Relaxed structures from a DFT study of the reaction GeH2* → GeH* + H* (decomposition of an adsorbed fragment; the group's H moves to a surface Ge atom that is two bonds from its site) bridging the two atoms of one dimer (Ge and Ge) on otherwise clean Si(001)-2×1, with its top layer of Ge

They can include metastable forms and reference structures, such as a clean host or a free molecule. Learned potentials proposed many of the starting structures, and made any amorphous part.

A slab (Ge17H34Si96), relaxed in r2SCAN+rVV10 with the first 64 atoms held:
147
Lattice="15.3748 0 0 0 15.3748 0 0 0 25" pbc="T T F"
H 1.922 0.789 6
H 5.766 0.789 6
H 9.609 0.789 6
H 13.453 0.789 6
H 1.922 3.055 6
H 5.766 3.055 6
H 9.609 3.055 6
H 13.453 3.055 6
H 1.922 4.633 6
H 5.766 4.633 6
H 9.609 4.633 6
H 13.453 4.633 6
H 1.922 6.899 6
H 5.766 6.899 6
H 9.609 6.899 6
H 13.453 6.899 6
H 1.922 8.476 6
H 5.766 8.476 6
H 9.609 8.476 6
H 13.453 8.476 6
H 1.922 10.742 6
H 5.766 10.742 6
H 9.609 10.742 6
H 13.453 10.742 6
H 1.922 12.32 6
H 5.766 12.32 6
H 9.609 12.32 6
H 13.453 12.32 6
H 1.922 14.586 6
H 5.766 14.586 6
H 9.609 14.586 6
H 13.453 14.586 6
Si 1.922 1.922 6.968
Si 5.766 1.922 6.968
Si 9.609 1.922 6.968
Si 13.453 1.922 6.968
Si 1.922 5.766 6.968
Si 5.766 5.766 6.968
Si 9.609 5.766 6.968
Si 13.453 5.766 6.968
Si 1.922 9.609 6.968
Si 5.766 9.609 6.968
Si 9.609 9.609 6.968
Si 13.453 9.609 6.968
Si 1.922 13.453 6.968
Si 5.766 13.453 6.968
Si 9.609 13.453 6.968
Si 13.453 13.453 6.968
Si 0 1.922 8.327
Si 3.844 1.922 8.327
Si 7.687 1.922 8.327
Si 11.531 1.922 8.327
Si 0 5.766 8.327
Si 3.844 5.766 8.327
Si 7.687 5.766 8.327
Si 11.531 5.766 8.327
Si 0 9.609 8.327
Si 3.844 9.609 8.327
Si 7.687 9.609 8.327
Si 11.531 9.609 8.327
Si 0 13.453 8.327
Si 3.844 13.453 8.327
Si 7.687 13.453 8.327
Si 11.531 13.453 8.327
Si 3.863 0 9.687
Si 7.641 -0.001 9.687
Si 3.89 3.842 9.681
Si 7.667 3.844 9.68
Si 11.568 3.845 9.688
Si 15.358 3.843 9.683
Si 3.859 7.688 9.684
Si 7.65 7.688 9.689
Si 11.547 7.689 9.683
Si 15.325 7.689 9.683
Si 3.888 11.534 9.678
Si 7.677 11.531 9.685
Si 11.577 11.53 9.689
Si 15.358 11.532 9.684
Si 11.546 15.373 9.681
Si 15.331 15.373 9.68
Si 1.903 0 10.963
Si 9.593 -0.001 10.967
Si 1.941 3.843 10.963
Si 9.615 3.85 10.969
Si 1.9 7.688 10.963
Si 9.599 7.687 10.979
Si 1.942 11.532 10.963
Si 9.63 11.524 10.978
Si 5.747 0.003 11.126
Si 5.782 3.834 11.113
Si 13.47 3.843 11.113
Si 5.748 7.687 11.114
Si 13.432 7.696 11.117
Si 5.783 11.544 11.103
Si 13.476 11.532 11.12
Si 13.435 15.366 11.107
Si 1.925 1.921 12.301
Si 9.58 1.926 12.289
Si 1.92 5.766 12.299
Si 9.612 5.771 12.311
Si 1.918 9.61 12.299
Si 9.64 9.596 12.324
Si 1.923 13.453 12.299
Si 9.612 13.453 12.311
Si 5.778 1.921 12.528
Si 13.472 1.911 12.495
Si 5.75 5.76 12.498
Si 13.462 5.765 12.501
Si 5.739 9.624 12.488
Si 13.444 9.618 12.52
Si 5.767 13.452 12.517
Si 13.455 13.455 12.515
Si 11.46 1.941 13.735
Si 0.078 1.787 13.793
Si 7.781 1.826 13.799
Si 3.775 2.054 13.791
Si 3.766 5.635 13.79
Si 7.749 5.759 13.757
Si 11.461 5.756 13.762
Si 0.072 5.895 13.789
Si 0.068 9.48 13.789
Si 7.734 9.594 13.751
Si 3.764 9.745 13.793
Si 11.458 9.71 13.814
Si 3.771 13.326 13.792
Si 11.467 13.305 13.806
Si 0.076 13.58 13.791
Si 7.76 13.581 13.803
Ge 2.912 0.004 14.602
Ge 0.931 3.843 14.601
Ge 2.91 7.689 14.6
Ge 0.934 11.528 14.602
Ge 8.676 11.572 14.643
Ge 10.541 15.319 14.621
Ge 8.347 3.815 14.995
Ge 10.843 3.84 15.035
Ge 11 7.71 15.022
Ge 8.236 7.679 15.06
Ge 8.165 0.011 15.401
Ge 3.315 3.844 15.407
Ge 0.525 7.688 15.403
Ge 3.317 11.536 15.409
Ge 11.054 11.514 15.424
Ge 0.529 15.371 15.407
H 11.418 3.81 16.456
Ge 9.647 7.634 17.087
H 9.63 9.218 17.121
